Relaxed structures: amorphous Ge20S40Se40

A learned potential made each cell by melting and quenching, and DFT then relaxed it at 0 K.

A cell of the glass, with its volume free (Ge20S40Se40), relaxed in r2SCAN+rVV10:
100
Lattice="14.4656 0 0 0 14.4656 0 0 0 14.4656" pbc="T T T"
Se 7.863 3.531 0.096
S 4.77 1.601 0.852
Se 5.073 12.601 0.929
Se 12.68 3.97 0.959
S 9.434 14.398 1.276
Se 12.619 13.756 1.498
S 2.735 8.295 1.748
Se 3.999 5.29 2.2
S 8.103 6.827 2.211
Se 11.317 10.115 2.213
Ge 4.799 14.455 2.379
Se 10.983 4.526 2.454
Se 0.287 13.779 2.521
Se 12 6.665 2.929
S 4.133 7.456 2.909
Se 0.794 8.24 2.881
Ge 11.47 12.338 3.049
Se 7.57 8.775 3.071
Se 9.254 13.271 3.146
S 0.45 10.391 3.167
S 6.905 3.955 3.347
Se 0.848 3.901 3.799
S 8.129 5.514 3.832
S 3.066 14.207 3.784
S 4.945 4.311 3.898
Ge 9.788 9.302 3.856
S 12.278 1.657 4.006
Se 6.405 0.311 4.117
Ge 13.609 14.382 4.509
S 1.682 11.024 4.681
Se 10.891 7.402 4.833
S 12.467 12.537 5.06
Ge 13.817 2.721 5.201
Ge 4.67 13.632 5.255
S 5.541 11.547 5.367
S 9.599 10.843 5.509
Se 2.079 4.639 5.668
S 9.336 1.913 5.852
S 0.322 0.895 6.137
S 6.108 6.762 6.391
S 14.048 7.556 6.411
S 0.833 10.592 6.477
S 12.917 4.167 6.646
Se 9.118 14.309 6.592
Se 7.99 10.019 6.755
Ge 0.229 5.484 6.902
S 4.509 10.59 6.866
Se 5.878 3.129 7.01
S 9.32 4.979 6.993
Se 1.529 8.568 6.958
S 3.982 14.163 7.281
Ge 8.203 3.077 7.392
S 4.5 6.47 7.631
Ge 7.926 6.559 7.771
Se 9.257 8.505 8.104
Ge 4.415 12.249 8.389
Ge 9.853 0.519 8.729
Ge 5.376 4.694 8.734
S 11.98 1.242 8.85
Se 2.805 2.477 8.979
Se 0.935 5.517 9.18
S 8.499 2.158 9.42
S 6.345 12.73 9.432
S 0.868 3.349 9.534
S 2.492 12.152 9.503
Se 7.196 5.724 9.844
Se 11.482 6.839 9.837
Se 7.217 10.784 9.994
Se 11.064 4.54 10.077
S 4.027 8.846 10.146
S 0.389 9.428 10.165
S 10.019 13.285 10.156
S 13.896 12.996 10.378
Se 4.236 3.599 10.477
Ge 12.034 14.225 10.507
S 11.606 10.113 10.749
Ge 2.386 10.257 10.699
Se 12.722 3.924 11.609
Se 4.107 0.084 11.842
Ge 13.501 9.696 11.926
Ge 11.198 7.433 12.149
S 10.221 9.457 12.121
Ge 4.712 9.277 12.252
Se 6.763 10.487 12.269
Se 2.142 1.101 12.599
Ge 13.932 13.2 12.611
Se 12.205 0.346 12.795
Se 7.481 14.377 12.813
Se 6.5 4.627 13.011
S 13.235 7.768 13.015
Se 2.818 10.505 13.01
Se 9.607 2.569 13.329
S 6.954 6.796 13.251
Ge 11.308 4.228 13.484
S 10.088 6.117 13.523
S 1.301 13.865 13.691
Se 13.668 11.149 13.772
Se 4.993 7.598 13.898
Ge 5.339 14.408 13.87
Se 8.747 12.97 14.138

A cell of the glass, with its volume free (Ge20S40Se40), relaxed in r2SCAN+rVV10:
100
Lattice="14.2493 0 0 0 14.2493 0 0 0 14.2493" pbc="T T T"
S 10.924 8.211 0.099
Ge 6.855 6.964 0.643
S 0.047 8.065 0.597
S 2.482 12.536 0.686
Se 6.991 13.186 0.707
Se 12.048 11.672 1.107
S 8.146 0.746 1.202
S 4.689 6.662 1.176
S 5.199 3.459 1.28
Ge 9.132 8.724 1.334
Se 1.899 9.035 1.251
S 9.853 11.788 1.501
Se 10.653 3.358 1.622
Se 1.14 11.236 1.802
Ge 11.541 1.142 1.856
Se 13.884 1.106 2.169
Se 13.695 6.689 2.23
Se 4.802 1.669 2.449
Se 8.428 6.731 2.42
Se 4.874 5.175 2.749
S 9.426 10.333 2.87
Ge 7.089 1.41 3.075
S 4.392 10.461 3.38
S 7.983 3.433 3.549
Se 12.108 7.821 3.537
S 1.314 4.129 3.605
Se 10.696 14.039 3.637
Se 6.187 9.333 3.89
Se 13.491 4.025 4.333
Se 1.924 2.298 4.714
Se 1.427 7.555 4.743
S 5.18 7.643 4.917
Se 13.728 11.137 4.884
Se 7.019 14.124 4.875
Ge 13.653 8.744 5.102
S 11.587 0.936 5.376
Se 3.657 10.995 5.422
S 7.423 3.752 5.512
S 11.658 11.328 5.646
S 5.406 3.403 5.675
S 9.862 7.143 6.057
Ge 5.729 1.266 6.325
Ge 3.987 8.828 6.426
Se 13.871 4.409 6.61
S 3.72 0.312 6.681
Se 10 1.485 6.722
Se 1.737 3.233 6.829
S 10.635 5.418 6.75
S 2.157 7.636 6.834
Se 7.894 7.202 7.078
S 12.983 8.34 7.196
Ge 12.077 10.352 7.624
S 6.427 12.304 7.845
S 9.837 13.841 7.989
S 6.843 1.671 8.229
S 5.215 8.805 8.324
Ge 4.409 13.176 8.287
S 2.876 11.556 8.449
S 10.043 10.354 8.546
Se 13.149 0.555 8.602
S 13.834 11.288 8.665
Ge 7.714 13.931 8.703
Se 10.944 5.835 8.936
S 3.244 5.579 9.325
Ge 8.701 6.627 9.262
S 1.375 4.78 9.532
Se 7.158 4.881 9.732
Ge 4.009 10.081 9.703
S 12.604 2.058 10.004
Se 13.218 12.811 10.062
Se 4.196 0.18 10.262
Se 1.66 2.764 10.419
Se 10.339 1.749 10.525
Ge 10.34 9.463 10.577
Se 2.172 8.964 10.735
Se 12.433 8.329 10.818
S 8.625 8.077 10.946
S 7.896 13.703 10.921
Ge 3.177 6.873 11.182
Se 5.494 10.792 11.421
Ge 5.772 13.169 11.46
Ge 6.236 5.347 11.85
S 10.057 3.447 11.865
S 5.233 7.344 11.907
Se 5.036 3.311 12.021
S 10.068 11.034 12.145
Se 13.508 9.962 12.154
Ge 2.705 3.62 12.4
Se 1.765 12.884 12.849
Se 1.911 5.8 12.877
S 14.037 13.809 13.089
S 13.351 3.312 13.249
S 7.724 5.426 13.504
Ge 11.223 2.716 13.641
Ge 11.61 10.2 13.551
Se 5.24 13.99 13.626
S 11.161 0.494 13.946
Ge 0.145 1.55 14.132
Se 2.424 2.149 14.234
Se 7.262 9.22 14.219

A cell of the glass, with its volume free (Ge20S40Se40), relaxed in r2SCAN+rVV10:
100
Lattice="14.2885 0 0 0 14.2885 0 0 0 14.2885" pbc="T T T"
Se 11.633 1.026 0.02
S 13.142 13.705 0.086
S 8.697 2.299 0.35
S 8.09 12.783 0.475
Se 13.164 6.462 0.631
Se 5.383 0.68 0.744
S 3.71 4.107 0.737
Se 10.905 10.86 0.667
Ge 2.187 2.455 0.837
Se 1.191 6.523 0.81
Se 6.317 9.991 0.97
Ge 5.618 2.993 1.09
S 12.825 9.903 1.075
S 4.884 8.455 1.662
S 0.331 3.348 1.751
Se 8.353 7.245 1.816
Se 12.423 8.029 2.196
S 3.283 11.822 2.186
S 2.318 0.722 2.282
Se 10.971 12.454 2.442
S 7.71 13.271 2.477
S 9.637 5.696 2.881
Ge 3.684 9.78 2.999
Se 6.357 3.793 3.231
Ge 0.677 1.813 3.362
Se 1.532 8.817 3.374
S 9.059 12.032 3.411
S 7.976 8.544 3.556
Se 13.309 0.22 3.92
S 7.853 2.364 4.042
Se 2.75 5.754 4.325
S 9.801 9.068 4.33
Ge 3.699 12.354 4.329
Se 4.621 0.229 4.483
Se 3.341 3.426 4.514
S 8.826 5.55 4.719
S 11.727 3.341 4.755
S 4.679 6.687 4.829
Se 4.94 10.433 4.939
S 1.455 2.627 5.289
Ge 0.918 10.124 5.267
S 12.979 10.49 5.333
Se 1.692 12.36 5.598
S 6.529 14.083 5.625
Ge 12.283 1.404 5.712
Ge 9.932 7.265 5.682
S 7.09 1.732 5.839
S 12.098 6.753 5.979
Se 10.458 14.168 6.138
Ge 11.787 4.629 6.573
S 4.962 6.953 6.835
Se 1.263 8.382 6.831
S 5.991 5.29 7.486
Ge 12.888 10.753 7.543
S 13.623 4.09 7.701
S 9.893 4.189 7.677
Se 8.878 7.843 7.714
Se 13.338 1.891 7.811
Se 3.823 0.947 8.128
Se 2.704 3.016 8.185
S 10.769 10.783 8.229
S 10.004 0.153 8.269
Se 13.507 12.916 8.393
Se 14.244 9.129 8.65
Ge 4.51 4.403 8.926
Ge 9.748 6.027 8.935
Se 3.113 11.463 8.879
Ge 11.253 12.783 9.143
S 3.148 6.006 9.735
S 5.779 9.122 9.791
Se 3.572 9.434 9.825
Se 11.779 6.546 10.034
S 5.794 3.203 10.294
Ge 4.348 1.472 10.402
S 8.205 5.46 10.424
S 2.555 12.864 10.64
S 13.534 0.598 11.074
Se 10.403 2.836 11.112
Se 2.251 2.329 11.243
Se 5.399 13.858 11.413
Se 8.909 9.154 11.494
Se 10.694 12.62 11.478
S 7.453 0.35 11.732
Ge 11.427 4.886 11.712
Se 14.109 11.104 11.806
Se 3.129 5.45 11.905
Ge 6.544 9.044 11.896
Ge 8.622 6.885 12.105
S 1.935 11.732 12.167
Ge 12.896 13.081 12.244
Ge 12.326 2.063 12.257
S 13.381 4.057 12.449
S 3.563 7.376 12.87
S 6.585 7.059 12.998
Se 1.982 1.083 13.226
Se 5.415 10.664 13.198
Se 10.266 5.962 13.525
Se 1.632 8.236 13.485
Se 7.237 3.726 13.787
Ge 7.494 0.508 13.968

A cell of the glass, with its volume free (Ge20S40Se40), relaxed in r2SCAN+rVV10:
100
Lattice="14.3616 0 0 0 14.3616 0 0 0 14.3616" pbc="T T T"
Se 14.358 5.762 0.035
S 6.971 8 0.121
S 3.736 11.879 0.125
Ge 10.918 6.349 0.391
Se 12.858 13.394 0.427
S 13.966 9.757 0.682
S 9.078 5.262 1.042
Se 9.186 11.307 0.954
Ge 11.873 9.029 1.16
S 2.118 12.488 1.195
Se 13.071 2.699 1.365
Ge 3.791 8.683 1.633
S 7.074 0.132 1.695
Se 5.618 7.145 1.652
S 1.922 7.475 2.102
S 2.165 3.012 2.224
S 12.049 7.044 2.194
S 10.913 10.78 2.23
Se 5.674 3.451 2.51
Se 0.446 1.693 2.595
Se 0.619 9.206 2.55
Ge 7.183 1.767 3.216
S 3.911 10.237 3.292
Se 9.422 2.487 3.44
S 5.927 10.607 3.439
S 8.938 7.598 3.645
Ge 1.972 4.278 4.088
S 3.74 5.688 4.214
S 14.272 5.085 4.397
Se 7.548 6.061 4.435
Se 5.084 4.035 4.773
Ge 9.056 4.27 4.981
S 12.175 8.844 5.037
S 6.557 9.64 5.137
Se 0.553 11.817 5.141
Se 6.337 0.842 5.257
Se 11.179 5.244 5.332
Ge 10.41 7.476 5.332
Se 12.523 1.878 5.364
Se 1.612 13.876 5.35
S 12.781 12.359 5.584
Se 2.076 2.897 6.001
Ge 14.136 3.525 6.048
Ge 11.888 10.533 6.5
Se 8.237 1.249 6.579
S 6.423 11.031 6.631
Se 9.672 11.328 6.791
S 8.149 3.415 6.89
Se 4.255 11.266 7.047
Se 9.081 7.918 7.247
S 2.536 14.042 7.367
Se 11.865 1.207 7.528
S 5.631 5.73 7.899
S 13.602 4.137 8.163
Se 6.107 7.79 8.265
Se 11.542 3.358 8.385
S 2.106 5.677 8.486
Se 12.658 9.664 8.543
Se 1.32 1.044 8.598
Se 9.553 6.288 8.854
S 1.63 10.794 9.119
Ge 9.624 11.097 9.177
Se 1.248 7.529 9.296
Ge 3.854 10.553 9.268
Se 14.096 13.932 9.531
S 7.987 12.594 9.592
Se 6.338 4.619 9.744
Se 4.539 3.14 9.96
Se 11.851 11.355 9.998
Se 4.697 8.497 10.062
Ge 2.802 4.692 10.414
Se 8.601 9.275 10.403
S 9.013 1.491 10.545
S 10.134 7.737 10.48
Ge 1.381 12.54 10.515
Se 13.807 6.989 10.717
S 3.399 13.546 10.673
S 4.512 11.849 10.983
S 1.002 3.683 11.293
Ge 8.688 13.792 11.321
S 12.372 1.83 11.903
S 9.722 4.499 11.901
S 3.029 6.225 12.056
Ge 10.229 2.313 12.226
Ge 0.84 5.748 12.216
S 10.606 13.132 12.243
S 0.711 11.489 12.358
Se 6.796 6.722 12.701
S 7.004 13.796 12.787
Se 9.904 11.186 13.103
S 1.051 0.805 13.171
Ge 8.114 4.84 13.447
Se 12.327 4.982 13.414
Se 6.446 3.13 13.607
S 10.676 8.348 13.756
Ge 13.308 1.197 13.88
Se 3.441 9.766 13.901
Ge 0.675 13.089 13.923
Ge 7.611 1.118 14.139
S 9.782 1.582 14.279

A cell of the glass, with its volume free (Ge20S40Se40), relaxed in r2SCAN+rVV10:
100
Lattice="14.4519 0 0 0 14.4519 0 0 0 14.4519" pbc="T T T"
S 2.298 4.629 0.048
S 0.603 10.097 0.025
Se 6.558 11.711 0.122
Se 12.373 0.2 0.242
S 6.476 3.842 0.398
S 3.083 12.82 0.4
Se 9.005 1.248 0.61
Ge 8.701 3.625 0.714
Se 1.537 6.61 0.718
Ge 6.199 6.034 0.79
S 3.931 9.149 0.96
S 12.019 6.364 1.123
Se 8.268 7.145 1.229
Ge 4.51 11.314 1.215
S 0.365 2.104 1.588
Ge 2.234 3.349 1.902
Se 12.884 4.45 1.879
S 11.723 9.645 2.024
Se 0.948 10.493 2.176
Se 4.012 1.814 2.278
Se 0.988 0.151 2.493
Ge 0.316 5.725 2.572
S 4.888 6.092 2.581
Se 9.262 4.519 2.875
Ge 4.523 8.272 2.933
Ge 12.061 7.626 2.95
Se 6.774 14.423 3.009
Ge 13.239 10.843 3.135
S 4.271 11.863 3.346
Se 8.033 12.579 3.48
Se 12.291 12.982 3.607
S 2.665 0.775 3.722
S 10.484 1.36 3.653
S 1.801 4.548 3.731
S 8.9 2.626 3.931
Se 6.58 8.943 3.905
S 14.033 7.301 3.958
Ge 6.176 11.258 4.282
Se 2.798 8.388 4.543
Se 10.335 7.656 4.604
S 6.239 0.693 5.218
Se 13.824 10.273 5.388
Se 13.416 2.602 5.497
Se 11.468 1.212 5.611
Ge 13.209 12.542 5.734
S 0.702 13.593 6.154
S 10.375 4.586 6.409
Se 11.405 6.619 6.365
Se 4.195 9.076 6.372
S 7.063 13.796 6.39
Se 5.647 12.007 6.489
S 8.122 8.894 6.805
Ge 0.234 1.202 6.914
Se 2.358 2.242 6.949
S 11.701 12.776 7.374
S 2.405 5.681 7.601
Se 9.751 10.033 7.559
Se 2.454 9.364 7.909
S 6.155 6.216 8.042
Se 8.162 6.926 8.004
Se 11.35 3.708 8.128
S 5.477 2.43 8.25
Se 7.565 2.866 8.69
Ge 2.42 3.772 8.793
S 13.419 6.573 8.774
S 8.654 11.704 8.829
S 13.78 1 8.954
Ge 2.932 7.31 9.03
Ge 13.099 13.328 9.033
S 0.256 11.737 9.064
Se 6.764 10.835 9.316
Se 8.267 0.739 9.449
S 13.484 10.219 9.648
Se 5.161 7.266 9.781
S 10.398 4.651 9.891
Se 4.322 3.137 10.044
S 0.817 3.724 10.344
Ge 11.786 6.394 10.314
Ge 0.202 5.867 10.497
Se 10.369 8.29 10.681
Se 11.701 13.294 10.932
S 1.843 7.277 10.994
Se 5.039 13.63 11.285
S 6.991 10.199 11.455
S 8.17 0.684 11.638
Se 13.666 9.977 11.873
Se 7.21 6.113 12.035
S 13.114 5.993 12.098
Se 3.432 10.421 12.053
S 6.21 0.753 12.251
Ge 5.518 11.582 12.426
Ge 13.169 12.246 12.452
S 0.69 13.302 12.49
Se 10.571 8.275 13.006
Se 5.489 7.138 13.261
Ge 1.899 11.647 13.412
S 9.981 4.491 13.543
Ge 9.024 6.537 13.521
S 10.737 1.174 13.645
S 12.065 12.47 14.407

A cell of the glass, with its volume free (Ge20S40Se40), relaxed in r2SCAN+rVV10:
100
Lattice="14.2894 0 0 0 14.2894 0 0 0 14.2894" pbc="T T T"
Se 0.72 13.436 0.116
Ge 11.61 4.542 0.38
Se 9.374 3.866 0.561
Se 8.274 0.193 0.815
Se 5.958 9.344 0.796
Se 1.724 2.706 0.851
Se 2.895 6.326 0.873
Se 7.97 8.013 0.867
Ge 2.488 0.482 1.014
Se 11.974 0.735 1.03
S 5.425 3.498 0.963
S 6.999 11.192 1.093
Se 11.408 10.802 1.449
Ge 9.912 1.769 1.599
Se 13.622 10.001 1.736
Ge 0.521 12.018 2.004
Se 13.107 4.065 2.159
Ge 4.449 5.031 2.216
S 2.6 11.153 2.268
Se 13.318 0.997 2.961
S 3.049 0.418 3.178
S 6.075 6.208 3.214
Se 10.333 6.757 3.35
Se 10.245 10.942 3.466
S 7.811 3.001 3.611
Ge 3.409 12.587 3.735
S 9.742 2.242 3.788
Ge 12.377 5.575 3.83
S 9.919 13.123 3.849
Se 13.616 13.119 3.78
S 3.401 4.028 3.921
Se 14.21 7.021 4.012
S 5.577 12.185 4.055
S 3.905 8.895 4.458
S 6.614 1.744 4.64
Ge 4.859 6.93 4.947
S 2.954 5.727 4.974
Se 9.01 5.753 4.999
S 7.501 9.385 4.992
Ge 5.473 10.279 5.233
Se 12.922 8.529 5.436
S 0.104 10.139 5.512
S 2.199 12.394 5.595
S 12.11 4.447 5.738
Ge 10.341 13.474 6.048
S 1.601 1.695 6.447
S 11.282 1.173 6.567
Se 6.758 2.433 6.767
S 9.526 6.936 6.794
Se 10.725 10.069 6.819
Se 13.962 5.113 6.876
S 5.851 6.776 6.943
Ge 7.627 8.138 6.873
Se 8.182 13.47 6.968
S 4.866 3.475 7.096
Se 11.86 12.085 7.163
S 5.133 10.68 7.397
Ge 3.515 12.219 7.358
S 1.936 7.877 7.479
Ge 0.926 9.874 7.606
Ge 3.476 1.8 7.67
Se 4.835 14.137 7.799
Ge 0.63 1.994 8.451
Ge 10.473 1.286 8.637
S 9.833 3.445 8.762
Se 13.448 3.848 8.752
S 1.923 11.523 8.757
Se 7.787 9.434 8.867
Se 10.13 9.251 8.959
S 8.823 14.066 9.01
S 13.494 9.734 9.058
Se 13.914 14.23 9.146
S 2.537 2.422 9.597
Se 1.953 7.233 9.589
Se 12.141 0.882 10.335
Ge 14.116 8.03 10.3
S 6.498 2.889 10.503
S 5.652 4.763 10.453
S 12.282 6.763 10.566
Ge 8.702 3.418 10.668
Se 5.855 12.458 10.705
S 3.58 12.863 11.036
Se 4.203 9.522 11.204
Se 8.783 5.694 11.354
S 6.034 10.618 11.83
Se 9.417 1.513 11.933
Se 6.568 5.73 12.203
Se 2.972 11.242 12.317
Se 3.843 1.437 12.407
S 0.226 8.406 12.488
Ge 13.141 6.651 12.638
S 12.441 3.534 12.848
Se 0.076 4.634 12.814
Se 7.414 1.303 13.242
S 3.383 5.463 13.17
S 8.646 8.999 13.321
Se 8.69 11.151 13.825
Ge 3.643 3.326 13.874
S 4.402 0.204 14.155
S 11.627 6.761 14.27
